Relaxed structures from a DFT study of these cases:
- an O vacancy with added H near the interface of amorphous Al2O3 on amorphous InGaZnO4
- an O vacancy near the interface of amorphous Al2O3 on amorphous InGaZnO4

They can include metastable forms and reference structures, such as a clean host or a free molecule. Learned potentials proposed many of the starting structures, and made any amorphous part.

A periodic cell (Al52Ga20HIn20O157Zn20, charge +2, net moment 1 μB), relaxed in r2SCAN:
270
Lattice="11 0 0 0 11 0 0 0 25.6374" pbc="T T T"
O 7.558 9.488 0.21
O 0.254 9.913 0.217
Ga 8.286 3.751 0.3
In 2.558 3.947 0.507
O 5.674 7.186 0.631
Zn 6.948 0.26 0.694
Zn 3.53 0.548 0.676
In 9.394 9.092 1.03
Ga 5.675 5.303 1.059
O 8.96 5.326 1.074
In 3.556 7.519 1.078
O 1.374 7.726 1.129
O 5.828 3.236 1.162
In 10.94 6.138 1.154
O 3.823 5.387 1.331
O 9.072 2.659 1.595
Zn 10.976 2.888 1.625
O 3.312 9.847 1.631
O 0.39 0.962 1.725
O 3.064 2.193 1.662
Zn 1.436 9.66 1.818
O 0.923 4.464 2.166
O 5.81 0.295 2.366
O 8.755 10.619 2.43
O 9.617 7.547 2.506
Ga 5.764 2.13 2.558
O 6.383 5.569 2.842
Zn 8.433 5.819 2.92
Ga 10.329 0.315 3.063
O 4.284 7.718 3.074
Ga 2.822 2.025 3.459
Zn 8.84 2.893 3.489
O 0.362 9.739 3.47
In 4.227 9.902 3.522
O 1.021 6.708 3.677
O 7.132 2.137 3.809
O 4.575 2.708 3.881
Zn 4.956 4.718 3.927
Ga 10.712 7.982 3.93
Ga 1.306 4.875 3.962
In 7.34 10.937 4.095
O 9.381 4.564 4.228
Zn 2.845 7.116 4.214
In 6.026 7.34 4.247
O 2.887 0.402 4.295
O 1.609 3.025 4.364
O 10.09 1.48 4.469
O 5.991 9.404 4.484
O 3.186 5.201 4.564
O 7.927 6.907 4.949
Zn 1.516 10.154 5.031
O 2.893 8.823 5.088
O 8.747 10.084 5.433
Ga 5.747 2.47 5.454
O 6.166 4.287 5.503
Zn 0.123 2.97 5.652
O 10.656 8.158 5.731
O 6.608 0.94 5.916
O 0.846 4.943 5.914
In 8.313 5.018 5.924
O 5.046 6.835 6.081
In 9.758 0.553 6.445
In 2.787 4.101 6.384
In 8.661 8.251 6.504
O 4.157 2.409 6.553
Zn 0.286 6.586 6.717
O 0.817 10.765 6.752
Zn 2.754 0.949 6.897
In 3.857 8.306 6.86
O 9.76 2.628 7.034
O 1.527 2.556 7.164
O 4.148 10.421 7.186
Zn 5.688 5.374 7.251
O 9.398 6.351 7.362
O 1.719 7.723 7.627
In 6.378 10.859 7.617
O 7.476 4.425 7.739
O 7.059 8.851 7.718
Ga 0.833 9.348 7.959
O 8.45 0.435 8.123
O 4.024 4.523 8.11
In 8.105 2.568 8.497
Ga 4.372 2.651 8.498
O 6.08 1.937 8.594
O 10.142 9.097 8.684
In 0.238 3.047 8.759
O 3.281 1.158 9.008
Zn 8.546 5.526 8.986
O 4.181 8.355 8.959
O 5.957 6.095 9.149
Ga 3.884 10.272 9.067
O 2.002 9.777 9.425
In 6.3 8.128 9.489
O 10.942 1.168 9.629
Zn 2.271 7.589 9.561
O 9.45 3.826 9.655
O 5.666 10.48 9.715
O 1.645 3.949 10.009
Ga 4.628 5.157 9.985
In 9.359 10.927 9.97
Zn 1.672 0.579 10.091
O 8.339 7.048 10.219
Ga 9.988 7.911 10.151
O 4.495 3.316 10.38
O 0.512 6.955 10.423
Zn 6.053 1.36 10.49
O 8.039 1.503 10.567
O 3.285 6.36 10.668
Ga 2.819 3.078 11.2
O 9.735 9.377 11.323
In 1.034 5.29 11.602
O 5.772 8.468 11.564
O 2.212 1.433 11.712
In 9.191 2.811 11.707
Ga 4.521 7.151 11.784
O 5.573 5.673 11.896
Zn 7.588 6.242 11.943
O 5.372 1.049 12.262
O 10.989 3.558 12.313
Zn 5.692 10.208 12.263
O 8.196 4.51 12.44
O 2.777 4.336 12.542
O 10.087 1.007 12.772
Ga 0.891 1.369 12.989
Ga 9.784 8.98 13.111
O 8.306 7.744 13.19
Ga 2.092 9.28 13.257
Zn 4.419 4.727 13.355
O 3.802 7.663 13.404
O 0.492 8.28 13.497
O 0.363 5.65 13.622
H 4.307 8.48 13.559
Ga 5.979 1.955 13.713
O 7.813 2.135 13.809
O 5.897 3.761 14.037
O 1.438 10.855 13.951
Al 0.038 3.992 14.123
Al 7.776 4.025 14.076
O 6.363 10.033 14.162
O 0.99 2.52 14.364
Ga 7.16 8.401 14.419
Al 0.52 6.969 14.706
O 9.41 9.851 14.678
In 9.336 1.014 14.811
O 9.418 3.777 14.901
O 7.459 5.583 15.038
O 3.03 9.194 15.036
O 4.129 5.694 15.267
O 5.323 1.389 15.386
Al 3.66 7.509 15.412
O 5.704 7.565 15.367
O 2 6.748 15.57
Al 1.953 10.466 15.652
Al 6.19 10.892 15.737
O 3.097 3.392 15.821
Al 5.815 5.651 15.831
O 10.163 7.234 15.805
Al 2.466 5.035 16.039
Al 1.424 2.521 16.091
O 0.689 4.282 16.05
Al 8.598 6.42 16.156
O 8.028 8.242 16.219
Al 9.825 8.997 16.248
O 7.837 0.252 16.272
O 2.289 1.011 16.318
O 0.486 9.686 16.35
Al 4.598 2.721 16.415
O 10.536 1.844 16.485
Al 9.769 3.505 16.702
O 5.73 4.082 16.78
O 5.493 9.716 16.839
Al 6.402 8.143 17.046
O 8.899 5.067 17.24
O 8.036 2.759 17.273
O 3.923 7.66 17.32
O 6.691 6.336 17.402
Al 7.242 4.267 17.682
O 2.72 10.157 17.674
Al 7.878 1.109 17.817
O 2.509 5.231 17.813
O 4.306 1.923 17.942
Al 4.161 9.314 17.909
O 1.543 2.577 18.056
Al 0.998 9.592 18.052
Al 2.645 1.06 18.155
Al 2.704 6.862 18.385
O 10.086 9.079 18.378
O 10.313 3.479 18.503
O 1.335 7.949 18.529
Al 1.161 4.295 18.627
O 6.46 0.485 18.661
Al 10.881 1.767 18.657
O 0.853 0.185 18.821
O 9.316 0.792 18.772
O 0.111 5.725 18.848
O 6.746 8.452 18.758
Al 9.46 5.01 19.216
Al 7.202 6.729 19.211
Al 10.683 7.404 19.236
O 8.943 6.814 19.292
O 7.453 4.721 19.376
Al 5.107 1.485 19.495
Al 9.457 10.262 19.631
O 4.542 9.315 19.658
Al 6.366 9.939 19.835
O 3.331 0.857 19.886
O 3.433 6.73 19.975
O 1.866 4.238 20.332
O 0.445 1.894 20.443
O 5.918 6.358 20.373
O 5.976 2.776 20.459
O 7.989 10.146 20.518
Al 0.965 0.174 20.712
Al 6.121 4.59 20.825
Al 4.834 7.739 20.791
O 2.057 9.735 20.825
O 5.553 0.326 20.896
O 9.765 4.701 20.939
O 0.102 7.462 20.958
O 10.453 10.299 21.038
Al 3.742 10.445 20.978
Al 2.93 5.456 21.087
Al 1.281 2.993 21.473
O 6.2 8.758 21.468
O 4.354 4.543 21.644
Al 6.588 1.641 21.836
Al 0.042 5.779 21.817
Al 1.647 8.165 21.769
O 3.598 8.263 22.017
O 8.252 2.333 22.247
O 1.806 6.283 22.163
Al 7.58 9.606 22.159
O 7.173 4.845 22.309
Al 8.858 4.19 22.393
O 0.98 0.439 22.519
O 2.666 2.439 22.495
O 0.432 3.982 22.63
O 3.848 10.929 22.772
Al 4.115 3.345 22.93
Al 10.591 10.22 22.857
O 6.972 0.095 23.014
O 9.055 9.07 22.991
O 5.588 2.381 23.131
O 9.764 5.94 23.077
Al 2.44 0.841 23.308
O 0.749 8.838 23.261
O 5.009 6.444 23.556
Al 4.131 7.915 23.645
Al 6.561 5.763 23.707
Al 9.263 7.454 23.768
Al 5.333 10.836 23.76
Al 8.697 1.724 23.871
O 9.986 0.527 24.169
O 9.306 3.542 24.195
O 7.561 7.171 24.188
O 5.346 9.127 24.249
Al 0.094 3.937 24.328
O 4.038 3.469 24.692
O 2.815 8.057 24.771
O 2.127 0.526 24.967
Al 5.699 2.644 25.023
Al 1.028 8.39 25.005
O 6.676 4.611 25.088
O 5.187 0.813 25.248
O 7.492 1.958 25.176
O 0.99 5.153 25.206
O 10.257 7.656 25.224
Al 6.544 8.229 25.2
O 0.574 2.574 25.333
Al 0.42 0.744 25.491

A periodic cell (Al52Ga20HIn20O157Zn20, charge +3), relaxed in r2SCAN:
270
Lattice="11 0 0 0 11 0 0 0 25.6374" pbc="T T T"
O 7.581 9.456 0.248
Ga 8.322 3.698 0.31
O 0.28 9.893 0.26
In 2.6 3.915 0.516
Zn 6.928 0.217 0.675
Zn 3.551 0.508 0.675
O 5.721 7.168 0.679
Ga 5.725 5.28 1.058
O 9.007 5.267 1.102
In 10.967 6.112 1.121
In 3.598 7.481 1.094
O 1.41 7.691 1.149
In 9.418 9.06 1.054
O 5.865 3.196 1.186
O 3.874 5.341 1.386
O 9.093 2.613 1.634
Zn 10.994 2.875 1.638
O 3.109 2.151 1.692
O 3.33 9.847 1.699
O 0.432 0.951 1.767
Zn 1.461 9.612 1.841
O 0.95 4.454 2.177
O 5.833 0.24 2.394
O 9.64 7.499 2.534
O 8.809 10.546 2.522
Ga 5.781 2.073 2.564
O 6.44 5.532 2.865
Zn 8.5 5.743 2.945
Ga 10.373 0.298 3.096
O 4.334 7.696 3.095
Ga 2.84 1.984 3.479
Zn 8.831 2.855 3.511
O 0.399 9.71 3.503
In 4.277 9.883 3.563
O 1.07 6.707 3.738
O 7.142 2.068 3.84
O 4.6 2.679 3.905
Zn 4.977 4.674 3.871
Ga 1.357 4.87 3.949
Ga 10.73 7.956 3.949
In 7.385 10.884 4.139
Zn 2.897 7.106 4.229
In 6.102 7.302 4.227
O 9.407 4.495 4.295
O 2.952 0.418 4.442
O 1.654 3.02 4.387
O 10.113 1.438 4.533
O 6.037 9.353 4.531
O 3.242 5.184 4.59
Zn 1.55 10.105 5.038
O 7.956 6.858 5.052
O 2.956 8.806 5.126
Ga 5.776 2.406 5.438
O 6.272 4.198 5.495
Zn 0.067 2.994 5.601
O 8.699 10.088 5.616
O 10.651 8.154 5.752
O 6.557 0.866 5.944
O 0.858 4.925 5.904
In 8.361 4.961 6.016
O 5.123 6.813 6.09
In 2.757 4.045 6.356
In 9.789 0.577 6.535
O 4.188 2.451 6.618
In 8.671 8.216 6.596
Zn 0.318 6.574 6.67
Zn 2.801 0.917 6.809
O 0.867 10.757 6.753
In 3.928 8.257 6.884
O 9.638 2.742 7.01
O 1.489 2.525 7.139
Zn 5.667 5.257 7.063
O 4.248 10.345 7.229
O 9.47 6.286 7.396
O 1.748 7.715 7.586
In 6.447 10.751 7.637
O 7.328 4.603 7.929
O 7.077 8.739 7.918
Ga 0.842 9.33 7.924
O 4.078 4.654 8.088
O 8.431 0.465 8.175
Ga 4.389 2.595 8.535
In 8.027 2.616 8.538
O 10.143 9.103 8.623
O 6.068 1.833 8.655
In 0.211 3.078 8.729
O 3.302 1.077 8.961
Zn 8.71 5.526 9.042
O 4.213 8.232 9.008
Ga 3.914 10.197 9.077
O 10.917 1.11 9.384
O 2.018 9.72 9.448
Zn 2.134 7.458 9.479
O 9.435 3.807 9.666
In 6.297 8.121 9.762
Zn 1.636 0.619 9.924
Ga 4.218 5.157 9.906
O 5.639 10.334 9.884
O 1.675 3.876 9.977
In 9.35 10.98 10.029
Ga 9.982 7.974 10.105
O 8.321 7.092 10.199
O 4.394 3.337 10.32
O 0.37 6.848 10.317
Zn 6.08 1.244 10.554
O 8.019 1.53 10.591
O 5.54 6.27 10.602
O 2.971 6.297 10.74
H 2.644 9.362 11.037
Ga 2.794 2.947 11.242
O 9.769 9.4 11.312
O 2.115 1.306 11.636
In 1.067 5.254 11.585
In 9.134 2.797 11.792
Ga 4.297 7.279 11.779
O 3.193 9.116 11.82
Zn 8.14 6.359 12.032
O 5.822 8.44 12.051
O 5.145 1.177 12.216
O 10.96 3.531 12.264
O 8.147 4.573 12.398
Zn 5.213 10.289 12.367
O 2.75 4.203 12.541
O 10.062 0.956 12.743
Ga 0.881 1.239 13.008
Ga 9.81 9.091 13.15
O 8.35 7.853 13.224
O 3.766 6.908 13.44
O 0.519 8.229 13.386
Ga 2.13 9.143 13.358
Ga 5.854 2.094 13.629
O 0.312 5.61 13.553
O 7.718 2.211 13.674
Zn 4.087 4.864 13.679
Ga 6.685 8.382 13.837
O 5.801 3.929 13.853
O 1.551 10.771 13.929
Al 7.717 4.076 14.047
Al 0.042 3.944 14.087
O 6.308 10.165 14.068
O 0.983 2.458 14.32
Al 0.549 6.918 14.636
O 9.559 9.967 14.702
In 9.282 1.105 14.812
O 9.401 3.671 14.837
O 3.135 9.101 14.922
O 7.501 5.595 15.016
O 5.313 1.468 15.316
Al 3.735 7.412 15.282
O 5.761 7.576 15.266
O 2.016 6.694 15.514
O 4.171 5.645 15.568
O 10.214 7.219 15.706
Al 2.064 10.397 15.684
Al 6.186 10.946 15.655
O 3.09 3.4 15.781
Al 5.89 5.671 15.881
O 0.665 4.255 15.988
Al 1.426 2.486 16.062
Al 2.441 5.031 16.115
Al 8.626 6.495 16.133
O 7.812 0.339 16.207
Al 9.882 8.973 16.196
O 2.324 0.994 16.28
O 8.189 8.271 16.345
O 0.581 9.599 16.336
Al 4.61 2.752 16.406
O 10.58 1.846 16.486
Al 9.831 3.531 16.685
O 5.844 4.036 16.728
O 5.532 9.747 16.767
Al 6.54 8.233 16.947
O 8.94 5.09 17.19
O 8.131 2.751 17.28
O 3.942 7.657 17.28
O 6.721 6.386 17.365
O 2.786 10.13 17.594
Al 7.325 4.243 17.662
Al 7.914 1.103 17.8
O 4.335 1.939 17.922
O 2.482 5.218 17.86
Al 4.236 9.281 17.872
O 1.576 2.578 18.028
Al 2.675 1.055 18.13
Al 1.047 9.559 18.053
Al 2.768 6.861 18.377
O 10.187 9.074 18.431
O 10.357 3.489 18.503
Al 10.917 1.754 18.616
O 1.401 7.934 18.573
O 6.495 0.495 18.653
O 9.362 0.757 18.736
Al 1.165 4.277 18.689
O 6.74 8.486 18.718
O 0.934 0.178 18.793
O 0.131 5.725 18.895
Al 9.476 5.028 19.225
Al 7.222 6.77 19.163
O 7.493 4.724 19.347
O 8.963 6.83 19.299
Al 10.721 7.414 19.261
Al 5.144 1.498 19.477
O 4.561 9.321 19.648
Al 9.496 10.244 19.63
Al 6.395 9.947 19.82
O 3.374 0.859 19.859
O 3.487 6.704 19.971
O 0.483 1.884 20.416
O 1.902 4.211 20.365
O 5.974 6.37 20.364
O 6.011 2.786 20.459
O 8.021 10.136 20.51
Al 1.001 0.169 20.698
Al 6.172 4.604 20.814
Al 4.863 7.738 20.773
O 2.101 9.739 20.846
O 5.589 0.337 20.892
O 9.784 4.701 20.948
O 0.124 7.467 20.992
O 10.486 10.305 21.042
Al 3.782 10.463 20.955
Al 2.967 5.446 21.093
Al 1.306 2.957 21.488
O 6.216 8.767 21.47
O 4.401 4.553 21.666
Al 6.619 1.645 21.829
Al 0.067 5.77 21.816
Al 1.684 8.154 21.777
O 3.627 8.209 22.029
Al 7.615 9.596 22.148
O 1.829 6.259 22.168
O 8.286 2.32 22.257
O 7.213 4.832 22.318
Al 8.901 4.168 22.403
O 1.006 0.456 22.514
O 2.705 2.429 22.515
O 0.429 3.932 22.637
O 3.882 10.911 22.767
Al 4.154 3.341 22.937
Al 10.629 10.215 22.853
O 7.015 0.085 23.021
O 9.087 9.057 22.992
O 5.623 2.368 23.144
O 9.809 5.916 23.104
Al 2.474 0.821 23.309
O 0.794 8.844 23.281
O 5.051 6.425 23.646
Al 6.605 5.738 23.721
Al 4.165 7.894 23.656
Al 5.368 10.814 23.746
Al 9.3 7.441 23.767
Al 8.716 1.683 23.873
O 10.022 0.504 24.19
O 9.335 3.507 24.226
O 7.606 7.144 24.213
Al 0.125 3.9 24.336
O 5.382 9.11 24.263
O 4.077 3.45 24.71
O 2.858 8.052 24.803
O 2.152 0.494 24.971
Al 5.732 2.619 25.03
Al 1.066 8.385 25.017
O 6.716 4.583 25.112
O 7.519 1.924 25.194
O 1.038 5.115 25.209
O 10.292 7.643 25.236
Al 6.573 8.197 25.209
O 5.21 0.783 25.252
O 0.61 2.552 25.368
Al 0.449 0.721 25.509

A periodic cell (Al52Ga20HIn20O157Zn20, net moment 1 μB), relaxed in r2SCAN:
270
Lattice="11 0 0 0 11 0 0 0 25.6374" pbc="T T T"
O 7.581 9.488 0.207
O 0.287 9.921 0.228
Ga 8.301 3.758 0.315
In 2.573 3.949 0.503
O 5.706 7.186 0.641
Zn 6.969 0.261 0.697
Zn 3.561 0.544 0.69
In 9.417 9.092 1.044
Ga 5.695 5.3 1.072
O 8.973 5.333 1.089
In 3.581 7.519 1.076
O 1.396 7.725 1.127
O 5.85 3.23 1.166
In 10.957 6.145 1.175
O 3.841 5.39 1.311
O 9.089 2.663 1.601
Zn 10.992 2.894 1.648
O 3.342 9.821 1.605
O 0.411 0.969 1.738
O 3.09 2.201 1.653
Zn 1.465 9.645 1.841
O 0.947 4.47 2.17
O 5.823 0.292 2.349
O 8.785 10.615 2.436
O 9.642 7.547 2.521
Ga 5.787 2.125 2.57
O 6.397 5.549 2.853
Zn 8.451 5.814 2.954
Ga 10.361 0.304 3.08
O 4.299 7.699 3.081
Ga 2.834 2.025 3.451
Zn 8.858 2.878 3.507
O 0.391 9.729 3.489
In 4.262 9.883 3.505
O 1.041 6.707 3.686
O 7.155 2.11 3.815
O 4.588 2.694 3.89
Zn 4.98 4.706 3.966
Ga 1.328 4.867 3.976
Ga 10.726 7.975 3.964
In 7.371 10.927 4.117
O 2.905 0.373 4.21
O 9.387 4.551 4.246
Zn 2.864 7.112 4.244
O 1.605 3.006 4.35
In 6.043 7.322 4.274
O 10.099 1.466 4.479
O 6.023 9.387 4.463
O 3.2 5.188 4.579
O 7.942 6.882 4.978
Zn 1.575 10.169 5.041
O 2.939 8.822 5.108
Ga 5.725 2.443 5.485
O 6.175 4.251 5.523
O 8.758 10.065 5.465
Zn 0.124 2.965 5.66
O 10.655 8.131 5.763
O 6.569 0.899 5.918
O 0.856 4.927 5.913
In 8.307 4.978 5.957
O 5.063 6.816 6.108
In 2.796 4.104 6.431
In 9.779 0.542 6.473
O 4.148 2.384 6.592
In 8.656 8.235 6.565
Zn 0.276 6.552 6.745
O 0.852 10.752 6.759
In 3.873 8.283 6.902
Zn 2.73 0.95 7.005
O 9.725 2.637 7.025
O 1.507 2.554 7.172
Zn 5.685 5.383 7.319
O 4.151 10.398 7.253
O 9.393 6.307 7.392
O 1.743 7.689 7.619
In 6.363 10.815 7.634
O 7.43 4.406 7.784
O 7.027 8.813 7.782
Ga 0.834 9.308 7.943
O 8.429 0.41 8.122
O 4.04 4.524 8.125
In 8.078 2.538 8.517
Ga 4.404 2.659 8.545
O 6.066 1.83 8.646
O 10.13 9.047 8.639
In 0.219 3.055 8.772
Zn 8.515 5.509 9.018
O 4.163 8.321 9.027
O 3.287 1.152 9.062
Ga 3.861 10.242 9.128
O 5.964 6.11 9.237
O 1.975 9.756 9.431
O 10.904 1.14 9.563
Zn 2.276 7.539 9.555
In 6.272 8.147 9.622
O 9.424 3.806 9.661
O 5.631 10.361 9.85
O 1.687 3.877 10.002
In 9.335 10.889 9.967
Zn 1.616 0.562 10.074
Ga 4.668 5.187 10.136
Ga 9.998 7.879 10.13
O 8.325 7.052 10.239
O 4.532 3.332 10.389
O 0.514 6.903 10.374
Zn 6.096 1.229 10.565
O 8.044 1.475 10.586
O 3.254 6.345 10.729
Ga 2.864 2.985 11.192
O 9.784 9.348 11.297
In 1.147 5.275 11.576
O 2.19 1.364 11.704
In 9.207 2.795 11.709
Zn 7.598 6.21 11.943
O 5.515 5.719 11.975
Ga 4.338 7.134 12.046
O 5.671 8.462 12.035
H 3.263 9.818 12.151
O 5.21 1.171 12.263
O 10.978 3.609 12.27
O 8.16 4.48 12.416
Zn 4.964 10.296 12.446
O 2.813 4.223 12.535
O 10.124 1.027 12.769
Ga 0.937 1.27 13.039
Ga 9.79 8.941 13.086
O 8.255 7.762 13.164
Zn 4.377 4.668 13.435
O 3.26 7.487 13.43
O 0.564 8.302 13.408
Ga 2.292 9.187 13.37
O 0.533 5.613 13.602
Ga 5.973 1.943 13.711
O 7.812 2.129 13.782
Ga 6.665 8.421 13.779
O 1.497 10.777 13.981
O 5.904 3.748 14.052
Al 0.066 3.981 14.061
Al 7.768 4.015 14.067
O 6.25 10.182 14.082
O 1.007 2.509 14.347
Al 0.641 6.982 14.608
O 9.473 9.907 14.592
In 9.344 1.037 14.795
O 9.445 3.788 14.852
O 7.461 5.566 15.02
O 3.116 9.243 15.131
O 5.726 7.604 15.229
O 4.137 5.699 15.264
Al 3.657 7.516 15.311
O 5.332 1.416 15.409
O 10.208 7.228 15.584
O 1.992 6.771 15.673
Al 1.951 10.445 15.711
Al 6.207 10.906 15.703
O 3.097 3.407 15.823
Al 5.826 5.689 15.82
Al 8.649 6.472 16.03
Al 1.423 2.527 16.089
O 0.683 4.274 16.065
Al 2.459 5.053 16.061
Al 9.831 8.962 16.055
O 7.853 0.279 16.241
O 2.272 1.014 16.337
Al 4.609 2.747 16.422
O 8.191 8.224 16.357
O 0.454 9.667 16.398
O 10.548 1.869 16.482
Al 9.818 3.564 16.669
O 5.739 4.106 16.775
O 5.535 9.728 16.809
Al 6.525 8.205 16.951
O 8.068 2.798 17.233
O 8.925 5.138 17.185
O 3.952 7.651 17.283
O 6.643 6.383 17.367
Al 7.279 4.316 17.622
O 2.722 10.153 17.695
Al 7.905 1.143 17.785
O 2.522 5.222 17.835
O 4.3 1.945 17.948
Al 4.184 9.297 17.851
O 1.546 2.596 18.068
Al 0.975 9.582 18.112
Al 2.638 1.064 18.168
Al 2.739 6.873 18.347
O 10.316 3.514 18.495
O 6.485 0.525 18.644
Al 10.89 1.795 18.649
Al 1.163 4.315 18.64
O 1.375 7.94 18.564
O 10.192 9.095 18.597
O 6.76 8.491 18.724
O 0.878 0.218 18.837
O 9.327 0.818 18.771
O 0.118 5.747 18.886
Al 9.462 5.04 19.222
Al 7.21 6.775 19.155
O 7.473 4.734 19.331
O 8.946 6.825 19.337
Al 10.694 7.434 19.288
Al 5.123 1.506 19.484
O 4.553 9.335 19.63
Al 9.477 10.309 19.678
Al 6.383 9.961 19.799
O 3.338 0.88 19.9
O 3.467 6.737 19.953
O 1.883 4.255 20.344
O 5.952 6.38 20.349
O 0.452 1.929 20.453
O 5.999 2.793 20.459
O 7.989 10.183 20.524
Al 0.978 0.212 20.73
Al 6.156 4.615 20.792
Al 4.854 7.758 20.75
O 2.058 9.757 20.843
O 5.568 0.342 20.881
O 9.783 4.7 20.949
O 0.111 7.471 21.012
Al 3.756 10.457 20.96
Al 2.958 5.476 21.07
O 10.445 10.389 21.1
Al 1.307 3.01 21.482
O 6.21 8.77 21.457
O 4.385 4.566 21.632
Al 6.604 1.65 21.828
Al 0.067 5.78 21.828
Al 1.663 8.179 21.78
O 3.621 8.268 22.003
Al 7.591 9.614 22.15
O 1.84 6.291 22.166
O 8.27 2.339 22.254
O 7.193 4.856 22.299
Al 8.873 4.196 22.395
O 1.012 0.477 22.541
O 2.702 2.461 22.497
O 0.461 3.994 22.645
O 3.872 10.935 22.767
Al 4.15 3.372 22.923
Al 10.613 10.251 22.886
O 6.982 0.1 23.011
O 9.065 9.081 22.996
O 5.615 2.399 23.129
O 9.786 5.941 23.091
Al 2.48 0.865 23.317
O 0.772 8.865 23.276
O 5.027 6.441 23.572
Al 4.151 7.913 23.632
Al 6.581 5.763 23.706
Al 9.283 7.465 23.767
Al 5.351 10.832 23.757
Al 8.717 1.734 23.878
O 10.007 0.54 24.19
O 9.323 3.547 24.2
O 7.581 7.17 24.187
O 5.365 9.123 24.247
Al 0.108 3.948 24.339
O 4.062 3.48 24.687
O 2.835 8.052 24.761
O 2.16 0.547 24.976
Al 5.719 2.647 25.023
Al 1.051 8.397 25.013
O 6.697 4.61 25.088
O 5.204 0.816 25.237
O 7.51 1.958 25.179
O 1.001 5.166 25.214
O 10.274 7.668 25.226
Al 6.566 8.228 25.201
O 0.594 2.587 25.345
Al 0.454 0.754 25.509
